Relaxed structures from a DFT study of these cases:
- Al on In's site with added H near the interface of amorphous HfO2 on amorphous In2O3
- Al on In's site near the interface of amorphous HfO2 on amorphous In2O3

They can include metastable forms and reference structures, such as a clean host or a free molecule. Learned potentials proposed many of the starting structures, and made any amorphous part.

A periodic cell (AlHHf40In51O158, charge +1), relaxed in r2SCAN:
251
Lattice="11 0 0 0 11 0 0 0 26.2338" pbc="T T T"
O 10.877 9.497 0.022
Hf 7.702 8.141 0.226
Hf 5.55 5.502 0.325
O 9.501 7.153 0.275
O 5.81 9.475 0.266
O 10.955 4.583 0.462
O 3.858 6.467 0.529
In 9.81 0.235 0.623
O 1.057 0.846 0.562
O 7.718 0.874 0.737
In 1.774 5.715 0.657
O 2.706 3.699 0.992
O 2.783 9.71 1.103
In 5.719 0.358 1.393
In 0.76 2.898 1.394
In 4.281 8.305 1.418
O 3.779 1.301 1.596
O 6.487 7.19 1.639
O 8.671 9.358 1.662
O 9.901 1.985 1.875
In 10.734 8.367 1.913
In 7.933 2.881 2.042
O 5.569 4.632 2.104
O 1.54 7.324 2.114
In 2.13 0.174 2.449
O 6.103 2.043 2.628
In 4.187 3.096 2.701
O 1.051 4.833 2.904
O 8.234 4.718 3.098
O 0.212 10.218 3.103
O 5.649 10.192 3.23
O 1.385 1.988 3.281
In 7.506 9.205 3.335
O 4.268 7.519 3.406
In 6.467 5.97 3.457
In 10.156 5.353 3.589
O 10.017 7.464 3.717
In 2.368 6.486 3.835
In 10.303 1.423 3.897
O 8.268 1.989 4.074
O 3.516 4.54 4.192
In 6.372 0.966 4.546
O 7.158 7.603 4.502
O 2.73 10.574 4.472
O 4.376 2.031 4.641
O 10.435 3.441 4.704
In 1.576 3.647 4.662
In 4.282 9.062 4.863
O 7.943 10.434 4.944
In 0.857 9.646 5.078
O 2.283 8.081 5.348
O 6.428 5.045 5.422
In 8.327 3.624 5.454
O 1.311 5.619 5.616
In 8.978 7.551 5.615
O 10.743 0.504 5.696
O 9.28 5.522 5.703
In 4.818 3.739 5.819
In 3.242 0.908 6.087
O 5.163 10.711 6.13
O 6.722 2.432 6.184
O 1.872 2.603 6.436
O 10.413 8.9 6.476
O 4.679 7.912 6.656
In 9.039 10.573 6.667
In 10.796 4.999 7.069
In 2.667 6.759 7.06
In 6.078 6.329 7.164
O 7.65 7.9 7.186
O 4.22 5.199 7.283
O 9.698 3.135 7.42
In 0.366 1.618 7.518
O 4.247 2.324 7.476
O 1.934 10.905 7.505
In 6.063 1.351 7.803
In 5.845 9.315 7.828
O 7.478 10.774 8.089
O 1.611 5.078 8.195
O 10.194 0.1 8.396
O 10.165 6.529 8.382
In 3.012 3.64 8.529
In 0.377 9.244 8.544
O 7.329 5.149 8.615
O 1.785 7.735 8.699
O 4.799 10.891 8.94
In 8.317 7.178 9.107
O 6.058 7.65 9.116
O 1.567 2.179 9.339
In 8.738 3.475 9.327
In 2.746 0.372 9.453
O 6.682 2.368 9.543
In 0.736 6.065 9.82
O 9.611 8.879 9.767
O 10.491 4.345 9.987
In 8.767 10.814 10.067
O 4.07 4.094 10.243
In 6.065 4.442 10.181
O 1.386 10.069 10.319
O 9.379 1.791 10.617
In 5.703 0.755 10.732
O 6.854 9.986 10.876
In 0.422 2.882 11.097
O 3.754 7.352 11.12
O 3.724 0.931 11.24
O 7.98 7.262 11.23
In 5.822 7.943 11.172
O 7.865 4.195 11.288
In 2.243 8.608 11.427
O 0.548 7.291 11.528
O 1.666 4.847 11.559
O 5.8 5.841 11.767
In 9.711 8.286 11.869
In 3.697 5.397 11.981
O 9.146 10.322 12.29
In 8.329 2.509 12.413
O 6.665 1.234 12.469
O 1.215 1.811 12.738
In 7.74 5.751 12.764
In 3.264 2.101 12.86
O 10.202 3.64 12.869
O 4.463 3.696 13.13
In 0.244 5.513 13.052
O 5.663 8.79 13.134
In 7.103 10.307 13.173
O 9.516 6.778 13.449
O 2.78 8.988 13.445
H 0.983 8.899 13.531
O 0.021 9.111 13.521
Al 9.973 10.699 13.882
O 9.255 1.398 13.995
O 3.956 6.106 14.142
O 7.228 3.43 14.152
O 1.41 4.111 14.342
O 3.69 0.978 14.547
Hf 0.152 2.557 14.484
O 6.767 5.925 14.599
Hf 4.398 8.13 14.673
O 8.857 9.472 14.74
Hf 5.416 4.281 14.815
O 0.793 6.562 14.83
In 2.187 10.521 14.75
O 0.317 0.407 14.907
O 6.876 0.315 15.149
Hf 10.432 7.972 15.346
Hf 2.422 5.495 15.533
Hf 7.939 2.182 15.601
O 9.699 3.521 15.662
O 6.095 8.353 15.727
O 1.176 8.938 15.769
O 3.572 3.829 15.906
O 3.798 9.762 15.983
Hf 4.912 0.615 16.183
O 5.882 2.582 16.227
O 9.173 6.505 16.293
O 3.323 7.207 16.325
O 0.996 2.247 16.469
Hf 7.066 6.809 16.458
O 9.124 0.802 16.613
Hf 8.036 10.08 16.575
O 5.638 5.326 16.717
O 10.007 9.333 17.004
Hf 9.36 4.685 17.255
Hf 0.062 0.745 17.441
O 1.713 5.007 17.364
Hf 2.269 8.539 17.384
O 7.995 3.2 17.461
O 6.195 10.691 17.488
O 3.631 1.119 17.613
Hf 2.554 3.091 17.616
O 7.715 8.359 17.721
Hf 6.212 3.966 18.017
O 1.447 10.385 17.977
O 0.648 7.451 18.054
O 7.608 5.584 18.253
O 4.373 3.387 18.547
O 10.578 4.42 18.751
O 8.444 10.348 18.838
O 1.467 1.687 18.931
Hf 9.99 8.6 18.922
O 10.057 1.545 19.04
O 3.191 9.052 19.186
Hf 6.531 9.651 19.154
Hf 1.183 5.805 19.331
Hf 2.905 0.15 19.395
O 5.796 7.82 19.385
O 3.103 6.287 19.54
O 2.109 3.889 19.627
O 8.992 7.206 19.903
O 4.947 10.729 19.927
Hf 0.217 2.928 20.133
O 6.087 4.453 20.085
Hf 7.103 6.38 20.219
O 10.476 9.94 20.311
Hf 8.913 0.587 20.446
Hf 4.06 3.644 20.521
Hf 3.988 7.658 20.517
O 7.182 1.79 20.598
O 0.426 7.479 20.556
O 3.625 1.69 20.804
O 0.262 4.928 21.148
O 7.165 10.225 21.075
O 1.911 10.734 21.22
O 9.566 2.476 21.339
O 8.407 5.122 21.284
O 5.444 6.645 21.515
Hf 5.614 0.764 21.561
Hf 7.425 3.48 21.84
Hf 9.866 6.532 21.838
Hf 0.838 9.092 21.765
O 1.073 2.473 21.989
O 3.181 4.72 21.963
O 7.777 7.575 22.008
O 2.74 8.049 22.044
O 5.351 2.838 22.154
O 9.289 0.128 22.397
O 9.989 8.519 22.645
O 4.236 10.908 22.735
Hf 2.466 1.067 22.821
Hf 8.027 9.55 22.899
Hf 1.303 4.455 23.002
O 6.44 4.782 23.192
O 0.648 6.476 23.153
Hf 10.221 1.787 23.288
Hf 6.455 6.802 23.387
O 6.762 0.32 23.518
O 8.2 2.775 23.514
Hf 4.416 4.399 23.611
O 6.144 8.832 23.649
O 0.804 0.587 23.816
O 2.985 2.821 23.809
O 1.133 9.024 23.847
O 9.221 6.27 23.9
O 10.75 3.66 24.009
O 4.539 6.438 23.982
Hf 2.596 7.297 24.03
O 2.482 5.219 24.481
Hf 5.014 10.302 24.55
Hf 10.45 7.868 24.699
O 8.573 9.018 24.813
O 3.135 0.447 24.866
O 3.498 8.917 24.918
O 9.355 1.128 25.022
Hf 7.424 1.775 25.108
In 9.401 4.748 25.341
O 6.881 6.559 25.417
O 4.972 3.894 25.505
O 5.477 1.135 25.585
O 1.236 7.31 25.613
Hf 1.772 10.119 25.553
In 3.545 2.259 25.877
O 7.837 3.599 26.192

A periodic cell (AlHHf40In51O158, charge +1), relaxed in r2SCAN:
251
Lattice="11 0 0 0 11 0 0 0 26.2338" pbc="T T T"
O 10.882 9.485 0.018
Hf 7.71 8.129 0.227
Hf 5.548 5.498 0.325
O 9.51 7.138 0.268
O 5.82 9.467 0.256
O 10.974 4.569 0.437
O 3.858 6.465 0.524
In 9.824 0.23 0.617
O 1.064 0.834 0.56
O 7.73 0.862 0.727
In 1.778 5.708 0.659
O 2.717 3.688 0.988
O 2.788 9.699 1.102
In 5.732 0.35 1.388
In 0.769 2.893 1.398
In 4.295 8.301 1.421
O 3.789 1.288 1.592
O 6.488 7.185 1.637
O 8.674 9.344 1.664
O 9.909 1.977 1.874
In 10.735 8.361 1.92
In 7.944 2.876 2.041
O 5.573 4.626 2.102
O 1.535 7.311 2.113
In 2.137 0.163 2.453
O 6.114 2.035 2.621
In 4.195 3.083 2.701
O 1.051 4.816 2.894
O 8.252 4.726 3.059
O 0.215 10.212 3.103
O 5.656 10.185 3.227
O 1.391 1.978 3.28
In 7.515 9.198 3.345
O 4.27 7.516 3.404
In 6.491 5.957 3.454
In 10.164 5.351 3.598
O 10.016 7.464 3.725
In 2.374 6.474 3.827
In 10.306 1.414 3.9
O 8.271 1.992 4.074
O 3.517 4.529 4.187
O 7.161 7.594 4.508
O 2.726 10.572 4.485
In 6.375 0.962 4.552
O 4.384 2.02 4.642
O 10.44 3.432 4.704
In 1.58 3.633 4.663
In 4.279 9.056 4.864
O 7.945 10.437 4.947
In 0.851 9.632 5.082
O 2.283 8.07 5.331
O 6.441 5.032 5.418
In 8.341 3.605 5.478
O 1.306 5.607 5.6
In 8.976 7.544 5.635
O 10.745 0.498 5.702
O 9.279 5.515 5.693
In 4.825 3.735 5.815
In 3.247 0.895 6.109
O 5.158 10.702 6.14
O 6.732 2.417 6.195
O 1.873 2.586 6.439
O 10.406 8.896 6.481
O 4.676 7.915 6.657
In 9.039 10.566 6.676
In 2.667 6.745 7.039
In 10.795 5.003 7.064
In 6.078 6.337 7.155
O 7.638 7.904 7.202
O 4.222 5.202 7.268
O 9.695 3.14 7.418
In 0.371 1.608 7.53
O 4.256 2.335 7.465
O 1.935 10.894 7.543
In 6.065 1.364 7.828
In 5.819 9.328 7.847
O 7.474 10.779 8.097
O 1.607 5.054 8.185
O 10.194 0.101 8.404
O 10.127 6.506 8.387
In 3.007 3.621 8.529
O 7.32 5.169 8.614
O 1.742 7.705 8.636
In 0.389 9.252 8.576
O 4.79 10.924 8.963
In 8.304 7.204 9.138
O 6.034 7.669 9.135
In 8.743 3.527 9.32
O 1.571 2.153 9.357
In 2.733 0.324 9.514
O 6.672 2.393 9.564
In 0.741 6.077 9.798
O 9.608 8.893 9.774
O 10.504 4.352 10
In 8.741 10.832 10.054
O 4.067 4.12 10.224
In 6.061 4.468 10.18
O 1.407 9.996 10.381
O 9.371 1.824 10.588
In 5.674 0.819 10.771
O 6.8 10.036 10.89
In 0.421 2.867 11.092
O 3.656 7.396 11.164
In 5.748 7.978 11.179
O 3.697 0.964 11.287
O 7.868 4.256 11.289
O 7.964 7.336 11.255
O 0.491 7.241 11.536
O 1.66 4.814 11.557
In 2.112 8.603 11.708
O 5.766 5.867 11.759
In 9.728 8.361 11.9
In 3.669 5.412 11.955
O 9.131 10.407 12.23
In 8.347 2.545 12.373
O 6.677 1.29 12.502
O 1.14 1.748 12.766
In 7.701 5.83 12.765
In 3.19 2.101 12.925
O 10.197 3.634 12.869
In 0.216 5.505 13.017
O 4.417 3.688 13.129
In 7.124 10.332 13.149
O 5.784 8.733 13.176
O 9.509 6.823 13.458
O 3.052 8.959 13.523
O 0.08 9.263 13.51
Al 9.984 10.715 13.836
O 9.223 1.41 14.019
O 7.222 3.582 14.119
O 3.962 6.093 14.158
O 1.405 4.106 14.337
Hf 0.14 2.566 14.503
O 3.522 0.921 14.589
O 6.668 6.073 14.581
In 2.059 10.368 14.647
Hf 4.525 8.122 14.716
O 8.784 9.553 14.67
Hf 5.348 4.368 14.788
O 0.803 6.573 14.764
O 0.242 0.418 15.067
O 6.815 0.357 15.145
Hf 10.484 8.048 15.184
Hf 7.825 2.248 15.481
Hf 2.397 5.532 15.524
O 9.674 3.515 15.643
O 6.303 8.49 15.789
O 1.206 8.879 15.82
O 3.559 3.88 15.911
O 3.844 9.725 16.006
Hf 4.837 0.581 16.159
O 5.835 2.628 16.156
O 9.185 6.494 16.257
O 3.386 7.188 16.352
O 1.014 2.305 16.476
Hf 7.133 6.802 16.464
Hf 7.911 9.965 16.511
O 9.008 0.868 16.721
O 5.664 5.36 16.715
O 9.962 9.375 16.908
Hf 9.371 4.678 17.235
Hf 0.18 0.72 17.382
O 7.972 3.178 17.406
O 1.686 5.042 17.355
Hf 2.322 8.505 17.418
O 6.163 10.689 17.488
O 3.638 1.145 17.625
H 8.81 1.23 17.611
Hf 2.559 3.132 17.612
O 7.788 8.323 17.794
O 1.52 10.381 17.948
Hf 6.207 3.97 17.987
O 0.645 7.493 18.111
O 7.641 5.561 18.237
O 4.377 3.406 18.54
O 10.574 4.403 18.745
Hf 9.913 8.599 18.822
O 8.404 10.385 18.797
O 1.464 1.673 18.91
O 10.047 1.516 18.96
O 3.229 9.06 19.215
Hf 6.51 9.674 19.17
Hf 1.165 5.816 19.349
Hf 2.932 0.157 19.404
O 5.811 7.827 19.393
O 3.091 6.305 19.514
O 2.112 3.889 19.614
O 9.043 7.165 19.89
O 4.962 10.762 19.941
Hf 0.221 2.911 20.11
O 6.106 4.446 20.062
Hf 7.131 6.376 20.205
O 10.454 9.894 20.248
Hf 8.935 0.554 20.439
Hf 4.069 3.641 20.517
Hf 4.001 7.634 20.531
O 7.202 1.776 20.593
O 0.478 7.424 20.629
O 3.616 1.698 20.808
O 0.262 4.895 21.148
O 7.187 10.22 21.07
O 1.899 10.732 21.204
O 9.592 2.43 21.303
O 8.415 5.109 21.28
O 5.466 6.615 21.506
Hf 5.639 0.769 21.587
Hf 0.835 9.078 21.748
Hf 7.428 3.473 21.828
Hf 9.883 6.515 21.837
O 1.079 2.46 21.976
O 3.191 4.72 21.951
O 7.79 7.568 21.985
O 5.362 2.833 22.142
O 2.758 8.042 22.054
O 9.319 0.095 22.385
O 9.999 8.504 22.641
O 4.24 10.899 22.728
Hf 2.471 1.057 22.815
Hf 8.042 9.53 22.895
Hf 1.31 4.435 23.002
O 6.452 4.762 23.195
O 0.637 6.439 23.186
Hf 10.232 1.769 23.276
Hf 6.485 6.782 23.383
O 6.769 0.308 23.5
O 8.211 2.742 23.484
Hf 4.422 4.396 23.611
O 6.155 8.816 23.634
O 0.813 0.577 23.816
O 2.991 2.812 23.799
O 1.14 9.01 23.837
O 9.197 6.264 23.892
O 10.748 3.644 23.995
O 4.56 6.431 23.976
Hf 2.609 7.287 24.031
O 2.502 5.207 24.472
Hf 5.022 10.286 24.545
Hf 10.461 7.852 24.697
O 8.578 9.003 24.808
O 3.143 0.436 24.862
O 3.508 8.907 24.916
O 9.364 1.111 25.009
Hf 7.437 1.769 25.104
In 9.411 4.746 25.335
O 6.884 6.549 25.419
O 4.979 3.885 25.502
O 5.491 1.122 25.573
O 1.251 7.309 25.613
Hf 1.779 10.105 25.552
In 3.553 2.246 25.875
O 7.854 3.581 26.175

A periodic cell (AlHHf40In51O158, charge +1), relaxed in r2SCAN:
251
Lattice="11 0 0 0 11 0 0 0 26.2338" pbc="T T T"
O 10.883 9.491 0.016
Hf 7.712 8.128 0.232
Hf 5.533 5.504 0.308
O 9.516 7.164 0.299
O 5.816 9.475 0.272
O 10.949 4.572 0.428
O 3.841 6.465 0.525
In 9.818 0.228 0.643
O 1.053 0.848 0.561
O 7.719 0.865 0.747
In 1.762 5.703 0.664
O 2.699 3.692 0.991
O 2.778 9.716 1.109
In 5.715 0.359 1.396
In 0.747 2.898 1.383
In 4.273 8.305 1.404
O 3.776 1.301 1.597
O 6.465 7.192 1.625
O 8.662 9.361 1.671
O 9.89 1.993 1.886
In 10.729 8.366 1.907
In 7.92 2.889 2.036
O 5.564 4.64 2.093
O 1.54 7.327 2.103
In 2.118 0.186 2.451
O 6.094 2.048 2.631
In 4.183 3.104 2.693
O 1.016 4.836 2.882
O 8.212 4.726 3.116
O 0.194 10.236 3.08
O 1.365 2.002 3.28
O 5.63 10.217 3.258
In 6.432 6.009 3.45
O 4.272 7.535 3.407
In 7.504 9.252 3.352
In 10.137 5.389 3.59
O 10.047 7.502 3.747
In 2.364 6.5 3.818
In 10.287 1.467 3.917
O 8.248 2.018 4.081
O 3.498 4.561 4.169
O 7.177 7.626 4.487
O 2.689 10.613 4.507
In 6.345 1.002 4.573
In 1.566 3.663 4.643
O 4.356 2.058 4.652
O 10.421 3.477 4.744
In 4.253 9.103 4.851
In 0.801 9.645 5.046
O 7.905 10.477 4.972
O 2.255 8.108 5.306
In 8.266 3.684 5.409
O 6.386 5.096 5.422
O 1.297 5.643 5.584
In 8.966 7.589 5.648
O 10.731 0.535 5.708
O 9.233 5.557 5.672
In 4.787 3.781 5.816
In 3.215 0.937 6.13
O 6.705 2.476 6.205
O 5.116 10.758 6.172
O 1.856 2.631 6.429
O 10.383 8.957 6.484
O 4.636 7.978 6.651
In 9.013 10.615 6.69
In 10.766 5.029 7.004
In 2.629 6.817 7.024
In 6.036 6.402 7.168
O 7.602 7.964 7.19
O 4.174 5.266 7.255
In 0.339 1.68 7.522
O 4.227 2.396 7.48
O 9.706 3.202 7.484
O 1.912 10.973 7.628
In 6.042 1.442 7.865
In 5.772 9.407 7.852
O 7.441 10.842 8.109
O 1.555 5.116 8.177
O 10.085 6.556 8.297
O 10.159 0.184 8.416
In 2.992 3.717 8.523
O 7.293 5.231 8.637
O 1.71 7.813 8.616
In 0.412 9.405 8.597
O 4.759 0.017 9.024
In 8.291 7.271 9.108
O 5.991 7.743 9.113
O 1.527 2.262 9.343
In 8.712 3.608 9.35
In 2.73 0.458 9.58
O 6.65 2.453 9.601
In 0.68 6.2 9.72
O 9.617 8.959 9.753
O 10.38 4.565 10.135
In 8.7 10.895 10.069
O 4.048 4.227 10.203
In 6.044 4.512 10.206
O 1.393 10.149 10.507
O 9.361 1.904 10.597
In 5.617 0.912 10.851
O 6.75 10.1 10.899
In 0.38 2.997 11.012
O 7.953 7.403 11.212
O 3.603 7.462 11.156
In 5.695 8.062 11.151
O 3.642 1.189 11.363
O 7.824 4.281 11.367
O 0.485 7.26 11.498
O 1.671 4.806 11.552
O 5.748 5.97 11.711
In 2.064 8.647 11.773
In 9.718 8.384 11.869
In 3.673 5.471 11.96
H 1.16 0.702 12.064
O 9.125 10.421 12.223
In 8.348 2.577 12.447
O 6.7 1.296 12.535
O 1.098 1.567 12.514
In 7.653 5.928 12.73
O 10.29 3.582 12.891
In 0.175 5.499 12.906
In 3.141 2.3 13.106
O 4.576 3.736 13.093
O 5.81 8.705 13.182
In 7.123 10.329 13.159
O 9.505 6.81 13.411
O 0.082 9.189 13.447
O 3.091 8.995 13.532
Al 9.999 10.66 13.835
O 9.272 1.384 14
O 3.932 6.093 14.113
O 7.301 3.469 14.235
O 1.672 3.716 14.171
O 3.575 0.931 14.607
Hf 0.118 2.49 14.562
O 6.679 6.006 14.571
O 0.76 6.314 14.745
Hf 4.532 8.068 14.714
O 8.826 9.473 14.66
Hf 5.47 4.268 14.818
In 2.144 10.342 14.758
O 0.337 0.381 14.923
O 6.856 0.294 15.154
Hf 10.484 7.952 15.152
Hf 2.453 5.427 15.49
Hf 7.931 2.116 15.621
O 9.771 3.492 15.675
O 1.23 8.723 15.739
O 6.251 8.408 15.8
O 3.626 3.803 15.904
O 3.84 9.68 16.044
Hf 4.89 0.549 16.185
O 5.902 2.536 16.248
O 9.193 6.456 16.233
O 3.371 7.093 16.337
O 0.987 2.222 16.512
Hf 7.143 6.778 16.476
Hf 8.027 9.997 16.529
O 9.133 0.737 16.598
O 5.715 5.294 16.721
O 10.014 9.243 16.89
Hf 9.404 4.664 17.258
O 1.721 4.956 17.323
Hf 0.075 0.691 17.441
Hf 2.314 8.444 17.399
O 8.046 3.167 17.452
O 6.214 10.653 17.493
O 3.661 1.095 17.638
Hf 2.578 3.053 17.626
O 7.807 8.295 17.788
O 1.5 10.334 17.878
Hf 6.253 3.919 18.016
O 0.671 7.412 18.107
O 7.665 5.543 18.258
O 4.399 3.379 18.541
O 10.605 4.387 18.764
Hf 9.944 8.55 18.834
O 8.474 10.318 18.81
O 1.485 1.621 18.943
O 10.074 1.509 19.035
O 3.184 8.999 19.209
Hf 6.555 9.62 19.153
Hf 2.921 0.098 19.386
Hf 1.199 5.769 19.352
O 5.819 7.785 19.387
O 3.128 6.245 19.529
O 2.131 3.841 19.615
O 9.055 7.136 19.907
O 4.96 10.674 19.931
Hf 0.239 2.88 20.135
O 6.127 4.414 20.081
Hf 7.142 6.346 20.217
O 10.503 9.86 20.245
Hf 8.936 0.543 20.431
Hf 4.089 3.607 20.517
Hf 4.015 7.605 20.528
O 7.205 1.75 20.589
O 0.494 7.386 20.621
O 3.655 1.65 20.79
O 7.193 10.196 21.063
O 0.288 4.867 21.162
O 1.925 10.697 21.218
O 9.585 2.431 21.337
O 8.427 5.085 21.299
O 5.476 6.594 21.519
Hf 5.63 0.729 21.553
Hf 0.851 9.043 21.741
Hf 7.447 3.439 21.837
Hf 9.9 6.487 21.842
O 1.092 2.421 21.987
O 3.204 4.684 21.954
O 7.798 7.55 21.992
O 5.374 2.803 22.147
O 2.776 8.004 22.061
O 9.331 0.073 22.376
O 10.011 8.479 22.64
O 4.254 10.878 22.735
Hf 2.483 1.027 22.819
Hf 8.048 9.513 22.892
Hf 1.329 4.41 23.01
O 6.465 4.74 23.203
O 0.645 6.415 23.193
Hf 10.238 1.737 23.286
Hf 6.5 6.762 23.39
O 6.784 0.286 23.511
O 8.226 2.74 23.516
Hf 4.439 4.372 23.608
O 6.161 8.796 23.646
O 0.826 0.55 23.832
O 2.995 2.793 23.801
O 1.15 8.988 23.838
O 9.205 6.246 23.904
O 10.771 3.608 24.003
O 4.579 6.405 24.003
Hf 2.62 7.269 24.041
O 2.512 5.192 24.475
Hf 5.031 10.273 24.55
Hf 10.464 7.837 24.701
O 8.582 8.984 24.806
O 3.152 0.423 24.866
O 3.512 8.893 24.933
O 9.363 1.078 25.019
Hf 7.436 1.738 25.106
In 9.4 4.69 25.299
O 6.902 6.536 25.427
O 4.973 3.872 25.51
Hf 1.774 10.102 25.541
O 5.487 1.114 25.577
O 1.249 7.296 25.617
In 3.543 2.243 25.874
O 7.846 3.563 26.181

A periodic cell (AlHHf40In51O158, charge +1), relaxed in r2SCAN:
251
Lattice="11 0 0 0 11 0 0 0 26.2338" pbc="T T T"
O 10.882 9.502 0.021
Hf 7.709 8.155 0.227
Hf 5.62 5.469 0.343
O 9.516 7.153 0.266
O 5.829 9.472 0.268
O 10.991 4.589 0.435
O 3.921 6.442 0.508
In 9.823 0.244 0.628
O 1.067 0.836 0.574
In 1.818 5.707 0.58
O 7.722 0.892 0.745
O 2.721 3.696 0.994
O 2.8 9.684 1.118
In 5.723 0.347 1.403
In 0.769 2.918 1.425
In 4.31 8.282 1.407
O 3.777 1.285 1.598
O 6.536 7.166 1.647
O 8.678 9.361 1.664
O 9.913 1.991 1.883
In 10.738 8.337 1.911
In 7.935 2.864 2.058
O 5.578 4.607 2.123
O 1.535 7.261 2.083
In 2.135 0.153 2.463
O 6.101 2.024 2.642
In 4.188 3.07 2.711
O 1.03 4.767 2.909
O 8.238 4.691 3.122
O 0.222 10.179 3.094
O 5.654 10.156 3.223
O 1.383 1.956 3.294
In 7.521 9.171 3.34
O 4.286 7.475 3.384
In 6.466 5.951 3.473
In 10.162 5.336 3.618
O 9.998 7.449 3.719
In 2.373 6.43 3.794
In 10.305 1.398 3.905
O 8.268 1.945 4.067
O 3.505 4.51 4.193
In 6.361 0.927 4.546
O 7.144 7.585 4.522
O 2.723 10.533 4.483
O 4.356 1.99 4.641
O 10.428 3.405 4.737
In 1.572 3.603 4.678
In 4.277 9.019 4.847
O 7.93 10.402 4.953
In 0.844 9.588 5.071
O 2.278 8.025 5.288
In 8.308 3.589 5.44
O 6.411 5.008 5.42
O 1.271 5.582 5.581
In 8.956 7.518 5.644
O 10.741 0.452 5.691
O 9.251 5.491 5.694
In 4.808 3.696 5.818
In 3.233 0.85 6.108
O 5.155 10.674 6.131
O 6.712 2.393 6.17
O 1.862 2.535 6.438
O 10.394 8.856 6.475
O 4.656 7.879 6.639
In 9.032 10.533 6.67
In 10.763 4.937 7.044
In 2.643 6.692 6.997
In 6.045 6.297 7.152
O 7.606 7.862 7.21
O 4.197 5.161 7.268
O 9.674 3.077 7.413
In 0.357 1.556 7.52
O 4.245 2.294 7.458
O 1.916 10.827 7.529
In 6.048 1.305 7.783
In 5.801 9.274 7.844
O 1.586 4.976 8.143
O 7.456 10.73 8.086
O 10.177 0.055 8.4
O 10.098 6.445 8.374
In 2.987 3.558 8.532
O 7.304 5.122 8.59
O 1.719 7.643 8.586
In 0.373 9.198 8.562
O 4.761 10.871 8.926
In 8.267 7.129 9.123
O 5.982 7.618 9.144
O 1.563 2.073 9.337
In 8.736 3.446 9.313
In 2.706 0.227 9.512
O 6.675 2.338 9.511
In 0.739 6.013 9.743
O 9.556 8.858 9.735
O 10.5 4.274 9.989
In 8.687 10.783 10.035
In 6.05 4.412 10.14
O 4.069 4.049 10.215
O 1.372 9.911 10.379
O 9.349 1.734 10.6
In 5.651 0.786 10.708
O 6.753 9.993 10.869
In 0.422 2.77 11.061
O 7.935 7.264 11.241
In 5.697 7.952 11.191
O 3.686 0.905 11.255
O 7.847 4.173 11.254
O 3.586 7.407 11.298
O 1.705 4.734 11.467
O 0.431 7.138 11.467
O 5.75 5.831 11.715
In 9.682 8.304 11.807
In 1.967 8.575 11.845
In 3.674 5.378 11.937
O 9 10.298 12.32
In 8.325 2.48 12.388
O 6.594 1.287 12.462
O 1.222 1.768 12.746
In 7.676 5.721 12.721
O 10.206 3.559 12.823
In 3.268 2.072 12.891
In 0.27 5.377 12.891
O 4.434 3.699 13.137
In 7.019 10.355 13.148
O 5.766 8.703 13.202
O 0.064 9.142 13.322
O 9.521 6.677 13.374
O 2.993 9.007 13.595
Al 10.007 10.616 13.836
O 9.264 1.366 13.975
O 7.242 3.525 14.096
O 4.047 6.065 14.198
O 1.384 4.093 14.331
Hf 0.147 2.501 14.483
O 0.989 6.62 14.49
O 3.673 0.923 14.569
O 6.807 6.021 14.589
Hf 4.462 8.082 14.727
Hf 5.412 4.347 14.795
In 2.131 10.443 14.751
O 0.315 0.373 14.91
Hf 10.416 7.748 14.895
O 9.021 9.424 14.893
O 6.917 0.323 15.142
Hf 7.935 2.236 15.547
Hf 2.418 5.484 15.484
O 9.71 3.55 15.608
O 3.581 3.862 15.906
O 6.077 8.379 15.888
O 0.941 8.896 15.876
O 3.731 9.759 16.094
Hf 4.905 0.633 16.188
O 5.888 2.613 16.186
O 9.294 6.497 16.185
O 3.236 7.226 16.295
Hf 7.163 6.867 16.446
O 1.008 2.27 16.461
H 0.214 9.399 16.468
O 9.129 0.969 16.626
Hf 8.143 10.198 16.625
O 5.682 5.395 16.692
Hf 9.409 4.697 17.213
O 1.655 5.052 17.312
O 10.219 9.835 17.269
O 7.997 3.27 17.408
Hf 2.376 8.594 17.448
Hf 0.067 0.796 17.52
O 6.214 10.691 17.461
O 3.688 1.217 17.63
Hf 2.549 3.136 17.606
O 8.03 8.4 17.663
O 1.617 10.478 17.898
Hf 6.226 4.031 17.988
O 0.684 7.561 18.137
O 7.666 5.649 18.215
O 4.375 3.492 18.529
O 10.579 4.463 18.761
Hf 10.022 8.641 18.943
O 8.372 10.464 18.881
O 1.476 1.73 18.959
O 10.056 1.61 19.093
O 3.275 9.101 19.208
Hf 6.513 9.733 19.172
Hf 1.175 5.861 19.328
O 5.868 7.862 19.338
Hf 2.942 0.221 19.393
O 3.103 6.359 19.494
O 2.117 3.952 19.608
O 9.023 7.234 19.93
O 4.979 10.835 19.92
O 6.129 4.493 20.057
Hf 0.224 2.988 20.158
Hf 7.149 6.415 20.198
O 10.475 9.987 20.328
Hf 8.904 0.648 20.48
Hf 4.077 3.702 20.507
Hf 4.025 7.673 20.519
O 7.191 1.845 20.627
O 0.441 7.521 20.6
O 3.636 1.759 20.807
O 7.142 10.273 21.114
O 0.278 4.975 21.155
O 1.935 10.776 21.206
O 8.425 5.167 21.3
O 9.568 2.54 21.376
O 5.485 6.672 21.48
Hf 5.626 0.828 21.593
Hf 0.852 9.144 21.774
Hf 7.447 3.53 21.86
Hf 9.88 6.577 21.855
O 1.087 2.522 21.994
O 3.192 4.767 21.957
O 7.795 7.623 22.019
O 2.768 8.087 22.023
O 5.362 2.899 22.159
O 9.284 0.175 22.421
O 10.006 8.567 22.665
O 4.242 10.948 22.739
Hf 2.464 1.102 22.826
Hf 8.038 9.586 22.913
Hf 1.314 4.49 23.01
O 6.453 4.825 23.202
O 0.669 6.512 23.169
Hf 10.221 1.833 23.311
Hf 6.466 6.84 23.381
O 6.764 0.369 23.543
O 8.196 2.82 23.544
Hf 4.431 4.429 23.609
O 6.152 8.87 23.65
O 0.797 0.624 23.8
O 2.995 2.851 23.81
O 1.165 9.066 23.841
O 9.239 6.306 23.907
O 4.538 6.477 23.919
O 10.754 3.71 24.007
Hf 2.617 7.335 24.01
O 2.496 5.251 24.498
Hf 5.019 10.329 24.553
Hf 10.47 7.9 24.703
O 8.582 9.047 24.825
O 3.127 0.46 24.868
O 3.524 8.933 24.922
O 9.359 1.179 25.047
Hf 7.42 1.809 25.128
In 9.405 4.792 25.363
O 6.884 6.584 25.406
O 4.991 3.899 25.493
O 5.476 1.146 25.607
O 1.272 7.366 25.609
Hf 1.791 10.114 25.585
In 3.551 2.266 25.881
O 7.814 3.655 26.22
